Relaxed structures from a DFT study of these cases:
- MoCl5 adsorbed on a full inhibitor layer of phenol (bound by phenol + OH* → C6H5O* + H2O; 3.6 per nm²) on amorphous Al2O3 with 7.2 OH per nm²
- the reaction [C6H5O]* + MoCl5 → Cl* + [C6H5O]MoCl4 at a full inhibitor layer of phenol (bound by phenol + OH* → C6H5O* + H2O; 3.6 per nm²) on amorphous Al2O3 with 7.2 OH per nm²
- the reaction O-H* + MoCl5 → O-MoCl4* + HCl at a full inhibitor layer of phenol (bound by phenol + OH* → C6H5O* + H2O; 3.6 per nm²) on amorphous Al2O3 with 7.2 OH per nm²
- MoCl5 adsorbed on a full inhibitor layer of phenol (bound by phenol + OH* → C6H5O* + H2O; 3.6 per nm²), less one molecule per cell, on amorphous Al2O3 with 7.2 OH per nm²
- the reaction [C6H5O]* + MoCl5 → Cl* + [C6H5O]MoCl4 at a full inhibitor layer of phenol (bound by phenol + OH* → C6H5O* + H2O; 3.6 per nm²), less one molecule per cell, on amorphous Al2O3 with 7.2 OH per nm²
- the reaction O-H* + MoCl5 → O-MoCl4* + HCl at a full inhibitor layer of phenol (bound by phenol + OH* → C6H5O* + H2O; 3.6 per nm²), less one molecule per cell, on amorphous Al2O3 with 7.2 OH per nm²
- the reaction MoCl5 → MoCl4* + Cl* at a full inhibitor layer of phenol (bound by phenol + OH* → C6H5O* + H2O; 3.6 per nm²), less one molecule per cell, on amorphous Al2O3 with 7.2 OH per nm²

They can include metastable forms and reference structures, such as a clean host or a free molecule. Learned potentials proposed many of the starting structures, and made any amorphous part.

A slab (Al36C18Cl5H26MoO61, net moment 1 μB), relaxed in r2SCAN+rVV10 with the first 52 atoms held:
147
Lattice="10.3634 0 0 -0.0736 10.699 0 0 0 27.5" pbc="T T F"
H 0.559 4.656 6
H 9.607 0.713 6.199
H 5.632 10.403 6.731
O 0.467 5.129 6.829
O 9.748 10.666 6.761
H 9.216 6.821 7.071
O 5.081 10.394 7.52
H 5.85 3.325 7.611
H 1.074 0.032 7.696
O 8.667 6.339 7.703
O 9.895 2.857 7.856
O 7.309 9.059 7.923
O 7.394 1.112 8.008
O 5.21 2.731 8.013
O 2.407 3.369 8.13
Al 9.449 4.684 8.081
Al 1.776 5.05 8.104
O 2.843 6.349 8.106
Al 8.641 10.293 8.097
O 1.708 0.529 8.281
Al 1.059 2.227 8.485
Al 5.694 1.061 8.626
O 7.882 4.029 8.639
O 9.609 8.793 8.656
Al 8.473 2.212 8.85
Al 5.698 9.097 8.78
Al 8.071 7.672 8.858
O 3.776 9.044 9.201
Al 3.864 3.176 9.336
O 0.419 4.942 9.326
O 9.387 0.712 9.424
Al 3.141 7.388 9.432
O 4.031 1.361 9.509
O 6.329 7.542 9.528
Al 2.936 10.63 9.5
O 5.972 10.427 9.972
Al 6.879 4.149 10.114
O 0.801 2.328 10.245
O 5.134 4.168 10.174
Al 10.305 8.272 10.16
O 1.593 7.613 10.329
O 9.011 7.104 10.36
O 7.605 2.534 10.503
O 2.728 4.054 10.619
Al 0.226 0.58 10.739
O 4.096 6.629 10.674
Al 0.954 4.024 10.781
O 1.936 10.629 10.955
O 7.274 5.504 11.122
Al 5.875 6.843 11.183
O 9.971 9.604 11.252
Al 4.009 4.947 11.604
Al 5.91 10.123 11.643
Al 8.869 5.947 11.708
O 10.062 4.607 11.918
Al 8.013 1.829 12.093
Al 2.011 7.283 12.092
O 9.719 1.278 12.192
O 6.406 8.437 12.183
O 4.419 10.535 12.503
O 6.914 0.539 12.594
O 2.489 5.649 12.575
O 5.245 5.988 12.625
O 0.304 7.501 12.724
Al 2.584 10.415 12.697
O 4.454 3.633 12.847
Al 10.141 9.188 12.902
O 7.599 3.158 13.127
O 2.752 8.551 13.07
O 2.345 1.456 13.305
O 8.689 6.05 13.518
O 0.897 10.293 13.559
Al 0.415 1.294 13.666
Al 6.024 3.366 13.783
Al 9.712 4.41 13.766
Al 3.532 2.55 13.869
Al 7.059 8.447 13.86
O 8.812 8.909 14.032
Al 5.414 0.219 14.055
O 0.209 2.943 14.15
Al 2.338 5.346 14.313
Al 5.199 6.129 14.342
O 5.116 1.906 14.467
O 0.647 5.505 14.547
Al 10.081 7.002 14.461
O 6.666 9.951 14.793
O 6.072 4.701 14.927
O 3.542 6.568 14.866
O 6.536 7.134 14.858
Al 2.899 8.341 14.946
O 3.931 9.964 14.895
O 9.378 0.983 15.018
O 2.765 3.736 14.987
O 1.035 8.092 15.201
O 8.762 4.174 15.309
Al 8.377 10.244 15.303
Al 7.657 5.585 15.412
H 2.034 3.382 15.589
Al 9.599 2.66 15.751
O 8.973 6.841 15.871
H 3.947 10.136 15.857
H 0.838 8.35 16.113
O 0.809 2.728 16.607
O 3.114 8.608 16.708
H 9.194 6.935 16.803
O 8.747 9.64 16.859
H 6.243 8.74 17.034
H 1.862 6.277 17.123
O 8.376 2.484 17.25
Cl 5.261 0.731 17.448
Cl 7.282 5.356 17.712
C 1.148 2.417 17.887
C 2.596 8.169 17.861
C 6.829 8.675 17.945
C 8.184 9.037 17.92
H 10.295 0.644 17.986
C 1.953 6.928 17.986
H 5.819 10.406 17.977
H 2.478 4.091 18.065
C 0.609 1.299 18.525
C 2.043 3.238 18.572
Mo 7.75 3.082 18.756
H 3.18 9.95 18.9
C 8.985 8.758 19.029
C 2.709 8.98 19
H 10.042 8.998 18.991
H 5.223 7.86 19.105
C 6.273 8.132 19.101
C 1.468 6.51 19.221
H 0.986 5.544 19.297
Cl 5.587 3.344 19.393
C 0.923 1.046 19.854
C 2.34 2.98 19.903
Cl 7.861 1.161 19.987
Cl 9.175 4.153 20.123
C 7.059 7.91 20.223
C 8.419 8.198 20.167
C 2.232 8.545 20.226
H 0.476 0.191 20.346
C 1.611 7.305 20.349
H 2.999 3.652 20.439
C 1.779 1.886 20.553
H 9.054 7.989 21.02
H 6.626 7.483 21.118
H 2.348 9.187 21.093
H 1.245 6.962 21.309
H 2.004 1.696 21.595

A slab (Al36C18H26O61), relaxed in r2SCAN+rVV10 with the first 52 atoms held:
141
Lattice="10.3634 0 0 -0.0736 10.699 0 0 0 30" pbc="T T F"
H 0.559 4.656 6
H 9.607 0.713 6.199
H 5.632 10.403 6.731
O 0.467 5.129 6.829
O 9.748 10.666 6.761
H 9.216 6.821 7.071
O 5.081 10.394 7.52
H 5.85 3.325 7.611
H 1.074 0.032 7.696
O 8.667 6.339 7.703
O 9.895 2.857 7.856
O 7.309 9.059 7.923
O 7.394 1.112 8.008
O 5.21 2.731 8.013
O 2.407 3.369 8.13
Al 9.449 4.684 8.081
Al 1.776 5.05 8.104
O 2.843 6.349 8.106
Al 8.641 10.293 8.097
O 1.708 0.529 8.281
Al 1.059 2.227 8.485
Al 5.694 1.061 8.626
O 7.882 4.029 8.639
O 9.609 8.793 8.656
Al 8.473 2.212 8.85
Al 5.698 9.097 8.78
Al 8.071 7.672 8.858
O 3.776 9.044 9.201
Al 3.864 3.176 9.336
O 0.419 4.942 9.326
O 9.387 0.712 9.424
Al 3.141 7.388 9.432
O 4.031 1.361 9.509
O 6.329 7.542 9.528
Al 2.936 10.63 9.5
O 5.972 10.427 9.972
Al 6.879 4.149 10.114
O 0.801 2.328 10.245
O 5.134 4.168 10.174
Al 10.305 8.272 10.16
O 1.593 7.613 10.329
O 9.011 7.104 10.36
O 7.605 2.534 10.503
O 2.728 4.054 10.619
Al 0.226 0.58 10.739
O 4.096 6.629 10.674
Al 0.954 4.024 10.781
O 1.936 10.629 10.955
O 7.274 5.504 11.122
Al 5.875 6.843 11.183
O 9.971 9.604 11.252
Al 4.009 4.947 11.604
Al 5.888 10.12 11.647
Al 8.893 5.927 11.703
O 10.07 4.553 11.964
Al 8.006 1.814 12.091
Al 1.985 7.282 12.075
O 9.73 1.32 12.198
O 6.372 8.447 12.202
O 2.462 5.652 12.543
O 4.381 10.526 12.512
O 6.892 0.542 12.582
O 5.234 5.969 12.616
O 0.275 7.44 12.67
Al 2.536 10.398 12.697
O 4.499 3.59 12.792
Al 10.085 9.144 12.905
O 2.743 8.532 13.067
O 7.603 3.112 13.182
O 2.282 1.446 13.283
O 8.625 5.938 13.51
O 0.876 10.242 13.533
Al 0.36 1.228 13.718
Al 3.5 2.543 13.77
Al 6.007 3.323 13.809
Al 9.709 4.353 13.838
Al 7.069 8.508 13.886
O 8.82 8.609 13.983
Al 5.302 0.215 14.065
Al 2.257 5.403 14.273
Al 5.139 6.143 14.319
O 0.196 2.88 14.392
O 5.037 1.9 14.488
Al 9.95 7.061 14.452
O 0.564 5.538 14.557
O 2.593 3.73 14.747
O 3.492 6.557 14.83
O 6.507 7.132 14.8
O 6.569 9.976 14.8
O 9.374 0.831 14.917
H 1.661 3.347 14.873
O 6.024 4.711 14.925
Al 2.846 8.335 14.93
O 3.757 10.048 14.921
Al 7.635 5.619 15.079
O 0.985 8.078 15.185
O 8.634 4.159 15.351
Al 8.043 0.005 15.684
Al 9.188 2.506 15.74
O 8.868 6.715 15.944
H 3.65 10.316 15.852
H 0.725 8.546 15.989
O 7.534 1.664 16.229
H 9.353 6.276 16.652
O 3.164 8.42 16.678
H 7.008 1.895 16.997
O 8.466 9.658 16.965
O 10.034 2.513 17.258
H 5.832 9.851 17.312
H 1.768 4.053 17.388
C 0.912 2.092 17.529
C 1.975 3.003 17.566
H 4.912 6.728 17.607
C 2.918 7.507 17.628
H 0.334 0.05 17.832
C 1.169 0.744 17.818
C 3.266 2.57 17.832
H 4.073 3.296 17.84
H 0.888 8.135 17.961
C 7.773 9.263 18.049
C 2.46 0.328 18.119
C 3.522 1.231 18.109
C 3.932 6.645 18.066
C 6.387 9.441 18.151
C 1.668 7.44 18.258
H 4.521 0.9 18.37
H 2.562 9.991 18.376
C 3.7 5.761 19.109
H 9.527 8.554 19.054
C 8.452 8.673 19.118
C 1.439 6.537 19.291
C 5.711 9.061 19.303
H 4.639 9.208 19.362
H 4.505 5.123 19.455
C 2.453 5.692 19.723
H 0.463 6.505 19.765
C 7.765 8.286 20.261
C 6.392 8.479 20.365
H 2.278 4.987 20.525
H 8.313 7.842 21.084
H 5.859 8.18 21.258

A slab (Al36C12ClH21O60), relaxed in r2SCAN+rVV10 with the first 52 atoms held:
130
Lattice="10.3634 0 0 -0.0736 10.699 0 0 0 27.5" pbc="T T F"
H 0.559 4.656 6
H 9.607 0.713 6.199
H 5.632 10.403 6.731
O 0.467 5.129 6.829
O 9.748 10.666 6.761
H 9.216 6.821 7.071
O 5.081 10.394 7.52
H 5.85 3.325 7.611
H 1.074 0.032 7.696
O 8.667 6.339 7.703
O 9.895 2.857 7.856
O 7.309 9.059 7.923
O 7.394 1.112 8.008
O 5.21 2.731 8.013
O 2.407 3.369 8.13
Al 9.449 4.684 8.081
Al 1.776 5.05 8.104
O 2.843 6.349 8.106
Al 8.641 10.293 8.097
O 1.708 0.529 8.281
Al 1.059 2.227 8.485
Al 5.694 1.061 8.626
O 7.882 4.029 8.639
O 9.609 8.793 8.656
Al 8.473 2.212 8.85
Al 5.698 9.097 8.78
Al 8.071 7.672 8.858
O 3.776 9.044 9.201
Al 3.864 3.176 9.336
O 0.419 4.942 9.326
O 9.387 0.712 9.424
Al 3.141 7.388 9.432
O 4.031 1.361 9.509
O 6.329 7.542 9.528
Al 2.936 10.63 9.5
O 5.972 10.427 9.972
Al 6.879 4.149 10.114
O 0.801 2.328 10.245
O 5.134 4.168 10.174
Al 10.305 8.272 10.16
O 1.593 7.613 10.329
O 9.011 7.104 10.36
O 7.605 2.534 10.503
O 2.728 4.054 10.619
Al 0.226 0.58 10.739
O 4.096 6.629 10.674
Al 0.954 4.024 10.781
O 1.936 10.629 10.955
O 7.274 5.504 11.122
Al 5.875 6.843 11.183
O 9.971 9.604 11.252
Al 4.009 4.947 11.604
Al 5.886 10.11 11.641
Al 8.889 5.935 11.703
O 10.06 4.55 11.957
Al 8.003 1.813 12.089
Al 1.987 7.269 12.083
O 9.738 1.329 12.215
O 6.381 8.449 12.202
O 4.385 10.525 12.499
O 6.885 0.538 12.582
O 2.48 5.651 12.561
O 5.233 5.966 12.616
O 0.27 7.43 12.664
Al 2.549 10.393 12.688
O 4.498 3.568 12.772
Al 10.094 9.129 12.898
O 2.726 8.534 13.07
O 7.595 3.111 13.168
O 2.3 1.425 13.317
O 8.623 5.94 13.512
O 0.876 10.229 13.537
Al 0.397 1.21 13.712
Al 3.483 2.582 13.827
Al 5.993 3.328 13.787
Al 9.71 4.389 13.815
Al 7.08 8.516 13.892
Al 5.35 0.231 14.035
O 8.829 8.626 13.978
Al 2.283 5.354 14.303
Al 5.131 6.149 14.32
O 0.307 2.918 14.363
O 5.052 1.901 14.494
O 0.573 5.535 14.524
Al 9.965 7.055 14.464
H 1.276 3.257 14.681
O 2.605 3.731 14.789
O 6.494 7.141 14.784
O 6.627 10.008 14.81
O 9.404 0.924 14.941
O 6.032 4.713 14.914
O 3.492 6.581 14.865
Al 2.837 8.331 14.94
O 3.889 9.964 14.909
Al 7.628 5.612 15.079
O 0.977 8.071 15.203
O 8.653 4.126 15.303
Al 8.088 0.025 15.697
Al 9.19 2.534 15.823
O 8.858 6.692 15.884
H 3.853 10.107 15.871
H 0.741 8.469 16.052
O 7.588 1.666 16.323
O 3.044 8.612 16.71
H 8.982 6.875 16.826
H 2.181 6.089 17.006
O 8.53 9.72 16.99
H 7.072 1.872 17.103
H 5.961 9.018 17.161
Cl 0.03 2.616 17.581
C 2.554 8.051 17.827
C 6.647 8.454 17.783
C 8.011 8.768 17.779
C 2.123 6.717 17.885
H 5.115 7.155 18.518
C 6.176 7.385 18.535
C 8.882 8.025 18.589
H 9.933 8.295 18.623
H 2.805 9.86 18.944
C 2.48 8.827 18.991
H 1.316 5.148 19.088
C 1.645 6.181 19.075
C 7.048 6.619 19.303
C 8.398 6.955 19.335
H 6.68 5.785 19.886
H 9.091 6.383 19.94
C 1.585 6.956 20.227
C 2.004 8.282 20.174
H 1.958 8.901 21.062
H 1.218 6.535 21.155

A molecule (C6Cl4H5MoO, net moment 1 μB), relaxed in r2SCAN+rVV10:
17
C6Cl4H5MoO
O -1.034 -0.205 0.939
C 0.122 0.15 0.328
C 1.321 -0.247 0.916
C 2.509 0.114 0.302
C 2.496 0.861 -0.873
C 1.287 1.25 -1.442
C 0.087 0.9 -0.845
H 1.3 -0.827 1.828
H 3.45 -0.19 0.742
H 3.429 1.14 -1.345
H 1.278 1.828 -2.357
H -0.866 1.187 -1.27
Mo -2.669 -0.976 0.691
Cl -3.564 0.154 2.509
Cl -1.752 -2.058 -1.154
Cl -3.12 -2.946 1.671
Cl -4.273 -0.134 -0.641
